Relaxed crystal structures

Hf12Mo4C15F (R3m), no spin, relaxed in r2SCAN:
{"group": "R3m", "cell": {"a": 6.491, "c": 31.634}, "sites": [["Hf", "3a", 0, 0, 0], ["Hf", "9b", 0.5002, 0.4998, -0.0016], ["Hf", "3a", 0, 0, 0.2451], ["Hf", "9b", 0.4995, 0.5005, 0.2487], ["Hf", "3a", 0, 0, 0.7511], ["Hf", "9b", 0.5065, 0.4935, 0.7496], ["Mo", "3a", 0, 0, 0.5004], ["Mo", "9b", 0.4788, 0.5212, 0.5026], ["F", "3a", 0, 0, 0.1204], ["C", "9b", 0.5021, 0.4979, 0.1271], ["C", "3a", 0, 0, 0.8752], ["C", "9b", 0.4991, 0.5009, 0.8704], ["C", "3a", 0, 0, 0.3761], ["C", "9b", 0.5016, 0.4984, 0.3762], ["C", "3a", 0, 0, 0.6236], ["C", "9b", 0.5006, 0.4994, 0.6238]]}

Hf24Mo8C32N (Cm), no spin, relaxed in r2SCAN:
{"group": "Cm", "cell": {"a": 11.208, "b": 13.094, "c": 10.693, "beta": 99.77}, "sites": [["Hf", "2a", 0.001, 0, 0.2569], ["Hf", "2a", 0.51, 0, 0.2496], ["Hf", "4b", 0.007, 0.2514, 0.2563], ["Hf", "4b", 0.2573, 0.1267, 0.2535], ["Hf", "4b", 0.7564, 0.1249, 0.2529], ["Hf", "2a", 0.1311, 0, 0.0008], ["Hf", "2a", 0.6311, 0, -0.0026], ["Hf", "4b", 0.132, 0.25, 0.0014], ["Hf", "4b", 0.3818, 0.1248, 0.0003], ["Hf", "4b", 0.8823, 0.1247, 0.002], ["Hf", "2a", 0.2608, 0, 0.7438], ["Hf", "2a", 0.7573, 0, 0.7459], ["Hf", "4b", 0.2581, 0.2541, 0.7526], ["Hf", "4b", 0.505, 0.127, 0.7444], ["Hf", "4b", 1.0069, 0.1265, 0.7474], ["Mo", "2a", 0.4126, 0, 0.4935], ["Mo", "2a", 0.8591, 0, 0.4985], ["Mo", "4b", 0.3708, 0.2647, 0.5013], ["Mo", "4b", 0.6431, 0.1249, 0.5012], ["Mo", "4b", 0.1441, 0.1594, 0.5088], ["C", "2a", 0.0666, 0, 0.5964], ["C", "2a", 0.569, 0, 0.6165], ["C", "4b", 0.0704, 0.257, 0.6194], ["C", "4b", 0.3154, 0.13, 0.6153], ["C", "4b", 0.8206, 0.1236, 0.6241], ["C", "2a", 0.1915, 0, 0.3984], ["N", "2a", 0.6892, 0, 0.372], ["C", "4b", 0.1972, 0.2568, 0.3783], ["C", "4b", 0.4456, 0.1214, 0.3861], ["C", "4b", 0.944, 0.1295, 0.3845], ["C", "2a", 0.3187, 0, 0.1309], ["C", "2a", 0.8194, 0, 0.1285], ["C", "4b", 0.3193, 0.2495, 0.1295], ["C", "4b", 0.5687, 0.1249, 0.1277], ["C", "4b", 0.0703, 0.1246, 0.1313], ["C", "2a", 0.4415, 0, 0.8701], ["C", "2a", 0.9467, 0, 0.8715], ["C", "4b", 0.4448, 0.2508, 0.8721], ["C", "4b", 0.6935, 0.1247, 0.8743], ["C", "4b", 0.1939, 0.1243, 0.8707], ["C", "2a", 0.1156, 0, 0.485]]}

Hf24Mo8C32O (Cm), no spin, relaxed in r2SCAN:
{"group": "Cm", "cell": {"a": 11.233, "b": 13.068, "c": 10.661, "beta": 99.43}, "sites": [["Hf", "2a", 0.001, 0, 0.257], ["Hf", "2a", 0.5017, 0, 0.2496], ["Hf", "4b", 0.0038, 0.2513, 0.2529], ["Hf", "4b", 0.2555, 0.1259, 0.2568], ["Hf", "4b", 0.7548, 0.1255, 0.2545], ["Hf", "2a", 0.1301, 0, 0.0007], ["Hf", "2a", 0.6304, 0, -0.0021], ["Hf", "4b", 0.1311, 0.2494, 0.0008], ["Hf", "4b", 0.3796, 0.1256, -0.0006], ["Hf", "4b", 0.8805, 0.1241, -0.0011], ["Hf", "2a", 0.26, 0, 0.7472], ["Hf", "2a", 0.7565, 0, 0.7376], ["Hf", "4b", 0.2588, 0.2541, 0.7478], ["Hf", "4b", 0.5053, 0.1252, 0.747], ["Hf", "4b", 0.008, 0.127, 0.7454], ["Mo", "2a", 0.3982, 0, 0.5], ["Mo", "2a", 0.8983, 0, 0.5069], ["Mo", "4b", 0.3906, 0.2526, 0.4991], ["Mo", "4b", 0.6114, 0.1319, 0.5034], ["Mo", "4b", 0.1469, 0.1546, 0.5088], ["C", "2a", 0.077, 0, 0.6083], ["C", "2a", 0.5696, 0, 0.6161], ["C", "4b", 0.0714, 0.2555, 0.6247], ["C", "4b", 0.3169, 0.1261, 0.6148], ["C", "4b", 0.8175, 0.1206, 0.6085], ["C", "2a", 0.1851, 0, 0.3989], ["O", "2a", 0.6859, 0, 0.3667], ["C", "4b", 0.1954, 0.2583, 0.385], ["C", "4b", 0.4414, 0.1234, 0.3793], ["C", "4b", 0.9406, 0.1337, 0.38], ["C", "2a", 0.3163, 0, 0.1307], ["C", "2a", 0.8179, 0, 0.129], ["C", "4b", 0.3171, 0.2501, 0.1297], ["C", "4b", 0.5684, 0.1242, 0.1282], ["C", "4b", 0.0682, 0.1248, 0.1295], ["C", "2a", 0.443, 0, 0.8727], ["C", "2a", 0.9448, 0, 0.8703], ["C", "4b", 0.4439, 0.2507, 0.8718], ["C", "4b", 0.694, 0.1245, 0.8726], ["C", "4b", 0.1942, 0.1248, 0.8718], ["C", "2a", 0.0902, 0, 0.4768]]}

Hf24Mo8C32O (P1), no spin, relaxed in r2SCAN:
{"group": "P1", "cell": {"a": 8.617, "b": 8.637, "c": 10.696, "alpha": 96.39, "beta": 96.45, "gamma": 98.71}, "sites": [["Hf", "1a", 0.001, 0.001, 0.257], ["Hf", "1a", 0.5026, 0.5083, 0.2609], ["Hf", "1a", 0.7495, 0.2598, 0.257], ["Hf", "1a", 0.256, 0.7584, 0.2591], ["Hf", "1a", 0.126, 0.3873, 0.26], ["Hf", "1a", 0.3791, 0.1346, 0.2581], ["Hf", "1a", 0.6261, 0.8847, 0.2589], ["Hf", "1a", 0.8779, 0.6347, 0.2613], ["Hf", "1a", 0.1266, 0.1349, 0.0045], ["Hf", "1a", 0.6262, 0.6331, 0.0068], ["Hf", "1a", 0.877, 0.3844, 0.0057], ["Hf", "1a", 0.3767, 0.8835, 0.0061], ["Hf", "1a", 0.2518, 0.5085, 0.006], ["Hf", "1a", 0.5023, 0.2594, 0.0051], ["Hf", "1a", 0.7521, 0.0085, 0.0048], ["Hf", "1a", 0.0021, 0.7582, 0.0059], ["Hf", "1a", 0.2574, 0.2606, 0.7505], ["Hf", "1a", 0.7488, 0.7556, 0.7552], ["Hf", "1a", 1.0004, 0.5141, 0.7561], ["Hf", "1a", 0.5049, 1.005, 0.7523], ["Hf", "1a", 0.3754, 0.6339, 0.7528], ["Hf", "1a", 0.627, 0.3839, 0.7542], ["Hf", "1a", 0.8729, 0.134, 0.7471], ["Hf", "1a", 0.1293, 0.8832, 0.7564], ["Mo", "1a", 0.4023, 0.399, 0.5077], ["Mo", "1a", 0.8635, 0.8473, 0.5151], ["Mo", "1a", 0.1446, 0.6523, 0.5025], ["Mo", "1a", 0.6037, 0.1519, 0.5093], ["Mo", "1a", 0.5121, 0.7468, 0.5065], ["Mo", "1a", 0.7375, 0.496, 0.5048], ["Mo", "1a", 1.0035, 0.3205, 0.5208], ["Mo", "1a", 0.2866, 0.9774, 0.5061], ["C", "1a", 0.0521, 0.0702, 0.6007], ["C", "1a", 0.565, 0.5698, 0.6269], ["C", "1a", 0.8078, 0.3224, 0.6218], ["C", "1a", 0.322, 0.8164, 0.6269], ["C", "1a", 0.1874, 0.4515, 0.6245], ["C", "1a", 0.4391, 0.1938, 0.6236], ["C", "1a", 0.6931, 0.9438, 0.6185], ["C", "1a", 0.9356, 0.6982, 0.6231], ["C", "1a", 0.1787, 0.1957, 0.4025], ["C", "1a", 0.6918, 0.6944, 0.387], ["C", "1a", 0.9396, 0.4568, 0.39], ["C", "1a", 0.4506, 0.9447, 0.3876], ["C", "1a", 0.316, 0.57, 0.3903], ["C", "1a", 0.5626, 0.3197, 0.383], ["O", "1a", 0.8067, 0.0732, 0.3658], ["C", "1a", 0.0717, 0.8204, 0.3904], ["C", "1a", 0.3126, 0.3199, 0.1355], ["C", "1a", 0.816, 0.8235, 0.1352], ["C", "1a", 0.066, 0.5708, 0.1349], ["C", "1a", 0.5649, 0.0723, 0.1345], ["C", "1a", 0.4405, 0.697, 0.1333], ["C", "1a", 0.6903, 0.446, 0.1331], ["C", "1a", 0.9408, 0.1964, 0.1367], ["C", "1a", 0.1891, 0.9475, 0.1362], ["C", "1a", 0.4372, 0.4439, 0.8784], ["C", "1a", 0.9408, 0.9475, 0.8755], ["C", "1a", 0.1894, 0.6989, 0.8783], ["C", "1a", 0.6904, 0.1957, 0.8771], ["C", "1a", 0.5662, 0.8221, 0.8789], ["C", "1a", 0.8137, 0.5713, 0.8803], ["C", "1a", 0.0636, 0.3205, 0.8762], ["C", "1a", 0.3128, 0.0708, 0.8755], ["C", "1a", 0.1099, 0.1203, 0.4943]]}

Hf24Mo8C32N (P1), no spin, relaxed in r2SCAN:
{"group": "P1", "cell": {"a": 8.63, "b": 8.625, "c": 10.677, "alpha": 96.22, "beta": 96.54, "gamma": 98.83}, "sites": [["Hf", "1a", 0.001, 0.001, 0.257], ["Hf", "1a", 0.5101, 0.508, 0.2524], ["Hf", "1a", 0.7554, 0.2542, 0.2602], ["Hf", "1a", 0.2599, 0.7539, 0.2573], ["Hf", "1a", 0.1321, 0.3846, 0.2557], ["Hf", "1a", 0.3821, 0.1284, 0.252], ["Hf", "1a", 0.6332, 0.8827, 0.2554], ["Hf", "1a", 0.8811, 0.6321, 0.2539], ["Hf", "1a", 0.1302, 0.1322, 0.0006], ["Hf", "1a", 0.6299, 0.6314, -0.0009], ["Hf", "1a", 0.8811, 0.3818, 0.0019], ["Hf", "1a", 0.3813, 0.8805, 0.0014], ["Hf", "1a", 0.2562, 0.5063, 0.0009], ["Hf", "1a", 0.5073, 0.2575, 0.0017], ["Hf", "1a", 0.7561, 0.0066, 0.0009], ["Hf", "1a", 0.0064, 0.7573, 0.0028], ["Hf", "1a", 0.2618, 0.2601, 0.7453], ["Hf", "1a", 0.7557, 0.7576, 0.7463], ["Hf", "1a", 1.0029, 0.5137, 0.7532], ["Hf", "1a", 0.5077, 1.0044, 0.7504], ["Hf", "1a", 0.3772, 0.6312, 0.7441], ["Hf", "1a", 0.6315, 0.3812, 0.7463], ["Hf", "1a", 0.8769, 0.1336, 0.7432], ["Hf", "1a", 0.1306, 0.881, 0.7502], ["Mo", "1a", 0.4087, 0.4016, 0.4952], ["Mo", "1a", 0.8711, 0.8552, 0.4985], ["Mo", "1a", 0.1112, 0.6438, 0.504], ["Mo", "1a", 0.6041, 0.1196, 0.5037], ["Mo", "1a", 0.527, 0.7564, 0.4987], ["Mo", "1a", 0.7575, 0.5241, 0.5016], ["Mo", "1a", 0.9979, 0.3103, 0.5151], ["Mo", "1a", 0.29, 0.9716, 0.5032], ["C", "1a", 0.0645, 0.0723, 0.5992], ["C", "1a", 0.5691, 0.5685, 0.6182], ["C", "1a", 0.8125, 0.3235, 0.6163], ["C", "1a", 0.3222, 0.8117, 0.6192], ["C", "1a", 0.1822, 0.4485, 0.6199], ["C", "1a", 0.4447, 0.1876, 0.6182], ["C", "1a", 0.6958, 0.9458, 0.6155], ["C", "1a", 0.9414, 0.6989, 0.625], ["C", "1a", 0.1885, 0.1982, 0.3984], ["C", "1a", 0.6939, 0.6918, 0.3765], ["C", "1a", 0.9418, 0.4548, 0.3839], ["C", "1a", 0.4506, 0.938, 0.378], ["C", "1a", 0.3234, 0.5652, 0.3864], ["C", "1a", 0.5685, 0.3203, 0.3865], ["N", "1a", 0.814, 0.0681, 0.3723], ["C", "1a", 0.0737, 0.8195, 0.3847], ["C", "1a", 0.3178, 0.3179, 0.1312], ["C", "1a", 0.8209, 0.8217, 0.1285], ["C", "1a", 0.0695, 0.5682, 0.1299], ["C", "1a", 0.5685, 0.0704, 0.1303], ["C", "1a", 0.4434, 0.693, 0.1269], ["C", "1a", 0.6938, 0.4428, 0.1282], ["C", "1a", 0.9449, 0.1949, 0.1329], ["C", "1a", 0.1942, 0.9458, 0.1315], ["C", "1a", 0.4415, 0.4422, 0.872], ["C", "1a", 0.9449, 0.9472, 0.871], ["C", "1a", 0.1936, 0.6966, 0.8737], ["C", "1a", 0.694, 0.1937, 0.872], ["C", "1a", 0.5689, 0.8197, 0.874], ["C", "1a", 0.8162, 0.569, 0.8747], ["C", "1a", 0.0678, 0.3187, 0.872], ["C", "1a", 0.3172, 0.0697, 0.8709], ["C", "1a", 0.1291, 0.1278, 0.4966]]}
